Relaxed point defects in B9C2N9 (R3m)

Each is one defect in a periodic cell, named by the atoms that it adds and removes. Nearby atoms may have rearranged, and its site needn't be the most stable one. Unless it was free, the lattice is the bulk crystal's, which may come from another functional.

One interstitial H atom (B108C24HN108, charge +1), loosely relaxed in r2SCAN:
241
Lattice="0 -8.829 0 7.6461 -4.4145 0 0 -1.4715 20.8677" pbc="T T T"
H 7.349 -4.605 0.848
C 3.818 -11.038 1.641
C 6.371 -11.044 1.65
C 2.541 -8.833 1.638
C 5.094 -8.831 1.64
C 7.643 -8.833 1.641
C 1.266 -6.626 1.638
C 3.821 -6.622 1.639
C 2.544 -4.416 1.639
C 6.371 -6.618 1.652
C 5.1 -4.417 1.65
C 1.269 -2.203 1.65
C 7.628 -13.255 1.853
C 2.546 -10.301 2.132
C 5.093 -10.302 2.129
C 7.643 -10.303 2.132
C 3.819 -8.093 2.126
C 6.369 -8.096 2.129
C 2.546 -5.888 2.126
C 5.094 -5.887 2.135
C 1.27 -3.681 2.129
C 3.819 -3.68 2.129
C 6.348 -12.498 2.21
C 1.282 -8.088 2.153
C 7.644 -5.913 2.213
N 6.351 -12.502 3.722
N 2.545 -10.303 3.683
N 5.09 -10.302 3.681
N 7.642 -10.303 3.682
N 1.273 -8.094 3.694
N 3.819 -8.095 3.678
N 6.367 -8.099 3.682
N 2.545 -5.889 3.678
N 5.093 -5.889 3.685
N 7.641 -5.908 3.723
N 1.27 -3.685 3.681
N 3.816 -3.68 3.682
B 5.08 -11.767 4.222
B 7.641 -11.765 4.222
B 1.278 -9.572 4.223
B 3.819 -9.564 4.204
B 6.365 -9.568 4.205
B 2.551 -7.356 4.208
B 5.094 -7.361 4.204
B 7.642 -7.375 4.223
B 1.272 -5.154 4.204
B 3.818 -5.151 4.204
B 6.359 -5.158 4.231
B 2.543 -2.946 4.205
N 5.086 -11.772 5.763
N 7.643 -11.773 5.761
N 1.271 -9.567 5.761
N 3.818 -9.566 5.754
N 6.367 -9.569 5.754
N 2.546 -7.359 5.754
N 5.093 -7.361 5.754
N 7.641 -7.367 5.764
N 1.271 -5.154 5.754
N 3.818 -5.152 5.754
N 6.364 -5.155 5.766
N 2.543 -2.946 5.754
B 7.642 -13.245 6.293
B 3.816 -11.036 6.291
B 6.365 -11.037 6.291
B 2.547 -8.83 6.289
B 5.093 -8.831 6.286
B 7.642 -8.835 6.29
B 1.273 -6.623 6.29
B 3.82 -6.623 6.287
B 6.367 -6.628 6.293
B 2.544 -4.417 6.286
B 5.09 -4.416 6.293
B 1.271 -2.212 6.29
N 7.642 -13.246 7.836
N 3.817 -11.037 7.836
N 6.367 -11.038 7.835
N 2.545 -8.831 7.834
N 5.093 -8.832 7.833
N 7.642 -8.834 7.835
N 1.271 -6.624 7.835
N 3.819 -6.624 7.833
N 6.367 -6.626 7.837
N 2.544 -4.417 7.833
N 5.091 -4.417 7.837
N 1.27 -2.21 7.835
B 6.367 -12.509 8.364
B 2.544 -10.302 8.365
B 5.093 -10.302 8.365
B 7.643 -10.303 8.365
B 1.271 -8.095 8.364
B 3.82 -8.095 8.363
B 6.368 -8.097 8.364
B 2.546 -5.887 8.364
B 5.093 -5.889 8.364
B 7.643 -5.889 8.365
B 1.271 -3.681 8.364
B 3.818 -3.68 8.364
N 6.367 -12.51 9.912
N 2.545 -10.302 9.913
N 5.094 -10.302 9.913
N 7.643 -10.303 9.913
N 1.271 -8.095 9.912
N 3.82 -8.095 9.912
N 6.368 -8.096 9.913
N 2.545 -5.889 9.913
N 5.093 -5.888 9.913
N 7.642 -5.888 9.913
N 1.27 -3.681 9.912
N 3.819 -3.68 9.913
B 5.094 -11.773 10.44
B 7.643 -11.774 10.439
B 1.271 -9.566 10.439
B 3.82 -9.565 10.439
B 6.369 -9.566 10.44
B 2.546 -7.359 10.439
B 5.095 -7.359 10.439
B 7.643 -7.359 10.439
B 1.272 -5.152 10.439
B 3.82 -5.152 10.439
B 6.369 -5.152 10.439
B 2.546 -2.944 10.439
N 5.095 -11.773 11.991
N 7.643 -11.773 11.991
N 1.271 -9.566 11.991
N 3.82 -9.566 11.991
N 6.369 -9.566 11.991
N 2.546 -7.358 11.991
N 5.094 -7.358 11.991
N 7.644 -7.359 11.991
N 1.272 -5.152 11.991
N 3.82 -5.152 11.991
N 6.369 -5.151 11.991
N 2.546 -2.944 11.991
B 7.644 -13.244 12.514
B 3.822 -11.037 12.515
B 6.37 -11.036 12.516
B 2.546 -8.83 12.515
B 5.095 -8.83 12.515
B 7.645 -8.83 12.515
B 1.272 -6.622 12.516
B 3.821 -6.623 12.516
B 6.37 -6.622 12.515
B 2.547 -4.415 12.515
B 5.095 -4.415 12.515
B 1.273 -2.208 12.515
N 7.644 -13.243 14.069
N 3.823 -11.036 14.07
N 6.371 -11.035 14.071
N 2.547 -8.829 14.07
N 5.096 -8.83 14.071
N 7.645 -8.829 14.07
N 1.273 -6.622 14.071
N 3.82 -6.622 14.071
N 6.37 -6.622 14.069
N 2.549 -4.416 14.07
N 5.096 -4.415 14.07
N 1.273 -2.208 14.069
B 6.371 -12.506 14.59
B 2.549 -10.301 14.591
B 5.097 -10.3 14.594
B 1.274 -8.092 14.591
B 3.821 -8.094 14.592
B 6.371 -8.094 14.591
B 0 -5.884 14.593
B 2.547 -5.886 14.595
B 5.095 -5.886 14.591
B 1.275 -3.68 14.59
B 3.823 -3.679 14.592
B -0.001 -1.471 14.589
N 6.37 -12.505 16.148
N 2.55 -10.301 16.149
N 1.274 -8.091 16.149
N 6.37 -8.095 16.149
N 5.094 -5.886 16.149
N 1.276 -3.68 16.148
N -0.001 -1.471 16.146
N 5.097 -10.3 16.154
N 3.821 -8.094 16.15
N 0 -5.884 16.152
N 2.549 -5.886 16.155
N 3.825 -3.679 16.151
B 5.097 -11.77 16.675
B 1.278 -9.562 16.66
B 3.825 -9.564 16.675
B 6.372 -9.565 16.676
B 0 -7.352 16.666
B 2.549 -7.356 16.675
B 5.093 -7.359 16.665
B 1.276 -5.15 16.675
B 3.822 -5.149 16.676
B 6.369 -5.146 16.659
B 0.001 -2.946 16.659
B 2.554 -2.945 16.665
N 5.097 -11.771 18.239
N 1.278 -9.562 18.22
N 3.824 -9.564 18.24
N 6.372 -9.565 18.241
N 2.55 -7.356 18.239
N 5.091 -7.36 18.225
N 0 -7.349 18.227
N 1.275 -5.15 18.24
N 3.823 -5.149 18.241
N 6.369 -5.147 18.218
N 0.001 -2.946 18.218
N 2.555 -2.946 18.227
B 0.001 -8.806 18.706
B 6.356 -6.63 18.703
B 1.293 -2.216 18.706
B 3.826 -11.034 18.763
B 6.37 -11.036 18.765
B 2.556 -8.824 18.759
B 5.099 -8.83 18.763
B 1.278 -6.619 18.763
B 3.822 -6.619 18.764
B 0.001 -4.419 18.759
B 2.548 -4.416 18.765
B 5.093 -4.41 18.76
N 3.82 -11.034 20.327
N 6.372 -11.043 20.33
N 0.005 -8.825 20.29
N 2.552 -8.827 20.324
N 5.103 -8.824 20.329
N 7.645 -8.831 20.325
N 1.274 -6.624 20.327
N 3.83 -6.618 20.33
N 6.375 -6.62 20.273
N 2.541 -4.409 20.33
N 5.095 -4.414 20.326
N 1.279 -2.203 20.289
B 0.024 -10.284 20.464
B 6.36 -12.512 20.857
B 2.558 -10.289 20.851
B 5.098 -10.301 20.86
B 1.289 -8.09 20.851
B 3.829 -8.089 20.859
B 6.381 -8.102 20.853
B -0.001 -5.892 20.861
B 2.548 -5.884 20.859
B 5.095 -5.873 20.852
B 1.263 -3.685 20.857
B 3.817 -3.675 20.86

One interstitial H atom (B108C24HN108, charge -1), loosely relaxed in r2SCAN:
241
Lattice="0 -8.829 0 7.6461 -4.4145 0 0 -1.4715 20.8677" pbc="T T T"
H 1.274 -8.094 0.557
C 7.589 -13.271 1.596
C 3.826 -11.034 1.63
C 6.38 -11.038 1.632
C 2.605 -8.859 1.596
C 5.098 -8.833 1.631
C 7.643 -8.818 1.632
C 1.276 -8.094 1.604
C 1.272 -6.56 1.599
C 3.816 -6.62 1.631
C 6.37 -6.624 1.631
C 2.552 -4.407 1.631
C 5.091 -4.418 1.632
C 1.272 -2.201 1.633
C 6.37 -12.513 2.121
C 2.553 -10.294 2.121
C 5.106 -10.304 2.117
C 3.823 -8.094 2.121
C 6.367 -8.092 2.115
C 0.008 -5.876 2.121
C 2.541 -5.88 2.122
C 5.094 -5.89 2.119
C 7.641 -5.877 2.121
C 1.277 -3.672 2.117
C 3.825 -3.673 2.116
N 6.376 -12.508 3.678
N 2.549 -10.294 3.678
N 5.101 -10.301 3.674
N 3.819 -8.095 3.679
N 6.373 -8.091 3.674
N 0.004 -5.886 3.679
N 2.545 -5.885 3.679
N 5.094 -5.886 3.675
N 1.274 -3.671 3.673
N 3.823 -3.676 3.674
N -0.001 -1.466 3.678
N 1.274 -8.093 3.863
B 5.107 -11.773 4.189
B 3.82 -9.56 4.188
B 6.379 -9.568 4.189
B 1.275 -9.515 4.207
B 0.043 -7.379 4.207
B 2.506 -7.379 4.207
B 5.089 -7.359 4.189
B 1.275 -5.152 4.187
B 3.816 -5.153 4.19
B 6.377 -5.145 4.188
B 0.002 -2.931 4.191
B 2.548 -2.931 4.19
N 5.097 -11.77 5.754
N 7.629 -11.76 5.793
N 1.274 -9.582 5.794
N 3.823 -9.563 5.755
N 6.372 -9.562 5.754
N 5.098 -7.356 5.754
N 2.566 -7.346 5.792
N 1.275 -5.149 5.754
N 3.824 -5.148 5.755
N 6.372 -5.149 5.754
N 0 -2.941 5.755
N 2.549 -2.941 5.755
B 3.824 -11.033 6.274
B 6.373 -11.034 6.287
B 0.003 -8.825 6.287
B 2.546 -8.825 6.288
B 5.097 -8.827 6.273
B 1.275 -6.623 6.287
B 3.823 -6.62 6.287
B 6.372 -6.619 6.274
B 0.001 -4.412 6.274
B 2.549 -4.412 6.273
B 5.099 -4.412 6.274
B 1.275 -2.204 6.287
N 7.644 -13.243 7.849
N 3.822 -11.034 7.838
N 6.366 -11.031 7.847
N 2.55 -8.828 7.85
N 5.097 -8.826 7.837
N 1.274 -6.618 7.849
N 3.828 -6.616 7.847
N 6.373 -6.62 7.838
N -0.001 -4.413 7.838
N 2.549 -4.413 7.837
N 5.097 -4.412 7.838
N 1.274 -2.212 7.848
B 6.371 -12.505 8.363
B 2.548 -10.299 8.364
B 5.096 -10.297 8.362
B 7.645 -10.298 8.363
B 1.275 -8.091 8.365
B 3.825 -8.09 8.363
B 6.372 -8.091 8.358
B 2.55 -5.883 8.363
B 5.1 -5.883 8.361
B 1.275 -3.678 8.362
B 3.823 -3.676 8.358
B 0 -1.47 8.364
N 6.37 -12.506 9.922
N 2.548 -10.3 9.922
N 5.095 -10.298 9.92
N 7.645 -10.298 9.922
N 1.274 -8.091 9.924
N 3.824 -8.091 9.922
N 6.371 -8.092 9.918
N 2.549 -5.883 9.921
N 5.099 -5.883 9.92
N 1.274 -3.679 9.921
N 3.822 -3.677 9.918
N -0.001 -1.471 9.922
B 5.096 -11.769 10.442
B 1.274 -9.563 10.443
B 3.823 -9.562 10.444
B 6.371 -9.562 10.442
B -0.001 -7.355 10.443
B 2.549 -7.355 10.444
B 5.098 -7.354 10.442
B 1.274 -5.148 10.443
B 3.824 -5.148 10.442
B 6.372 -5.148 10.444
B 0 -2.942 10.443
B 2.549 -2.942 10.443
N 5.097 -11.77 11.998
N 1.274 -9.563 11.998
N 3.822 -9.562 11.999
N 6.371 -9.563 11.998
N 0 -7.356 11.999
N 2.549 -7.355 11.999
N 5.098 -7.356 11.998
N 1.274 -5.148 11.998
N 3.823 -5.148 11.998
N 6.372 -5.148 11.999
N 0 -2.942 11.998
N 2.548 -2.942 11.998
B 3.823 -11.034 12.523
B 6.372 -11.034 12.523
B 0.001 -8.827 12.524
B 2.549 -8.827 12.524
B 5.098 -8.827 12.524
B 1.274 -6.619 12.524
B 3.824 -6.619 12.523
B 6.372 -6.619 12.524
B 0 -4.413 12.524
B 2.549 -4.412 12.524
B 5.098 -4.412 12.524
B 1.274 -2.205 12.523
N 3.823 -11.034 14.075
N 6.372 -11.034 14.075
N 0 -8.827 14.076
N 2.549 -8.827 14.075
N 5.097 -8.827 14.075
N 1.275 -6.62 14.076
N 3.823 -6.62 14.075
N 6.372 -6.62 14.076
N 0 -4.412 14.075
N 2.549 -4.412 14.075
N 5.097 -4.413 14.075
N 1.274 -2.205 14.075
B 6.373 -12.506 14.602
B 2.549 -10.298 14.604
B 5.098 -10.299 14.603
B 1.275 -8.091 14.604
B 3.823 -8.091 14.603
B 6.372 -8.091 14.604
B 0.001 -5.883 14.603
B 2.55 -5.883 14.603
B 5.097 -5.884 14.603
B 1.275 -3.676 14.602
B 3.824 -3.677 14.603
B 0.001 -1.469 14.604
N 6.373 -12.507 16.15
N 3.822 -8.092 16.15
N 1.274 -3.675 16.15
N 2.549 -10.299 16.153
N 5.098 -10.3 16.152
N 1.274 -8.091 16.153
N 6.371 -8.092 16.152
N 0 -5.883 16.152
N 2.549 -5.883 16.152
N 5.096 -5.885 16.152
N 3.824 -3.677 16.152
N 0 -1.469 16.153
B 5.102 -11.772 16.681
B 1.275 -9.562 16.686
B 3.825 -9.563 16.682
B 6.372 -9.563 16.684
B 0.001 -7.354 16.683
B 2.549 -7.354 16.683
B 5.094 -7.357 16.681
B 1.275 -5.143 16.68
B 3.824 -5.148 16.684
B 6.371 -5.148 16.682
B 0 -2.941 16.683
B 2.55 -2.941 16.683
N 5.104 -11.774 18.225
N 1.274 -9.562 18.234
N 3.825 -9.565 18.227
N 6.371 -9.563 18.233
N 0 -7.352 18.227
N 2.548 -7.351 18.227
N 5.09 -7.36 18.225
N 7.642 -7.358 18.227
N 6.37 -5.151 18.227
N 1.274 -5.14 18.224
N 3.823 -5.149 18.233
N 2.553 -2.942 18.228
B 7.642 -13.238 18.765
B 3.836 -11.041 18.752
B 6.375 -11.034 18.766
B 2.553 -8.824 18.764
B 5.096 -8.83 18.765
B 7.645 -8.825 18.766
B 1.275 -6.606 18.751
B 3.821 -6.62 18.767
B 6.36 -6.626 18.752
B 2.551 -4.41 18.765
B 5.1 -4.415 18.765
B 1.274 -2.21 18.762
N 7.627 -13.23 20.301
N 3.85 -11.052 20.286
N 6.374 -11.032 20.317
N 2.567 -8.816 20.301
N 5.096 -8.832 20.316
N 7.642 -8.826 20.317
N 1.273 -6.586 20.285
N 3.82 -6.617 20.317
N 6.344 -6.637 20.286
N 2.552 -4.411 20.316
N 5.097 -4.417 20.316
N 1.274 -2.231 20.298
B 6.371 -12.505 20.85
B 2.61 -10.334 20.824
B 5.104 -10.301 20.847
B 7.644 -10.291 20.848
B 3.823 -8.09 20.85
B 6.365 -8.097 20.847
B 1.274 -8.019 20.828
B 2.549 -5.876 20.847
B 5.091 -5.887 20.847
B 7.586 -5.92 20.824
B 3.83 -3.682 20.847
B 1.274 -3.679 20.851
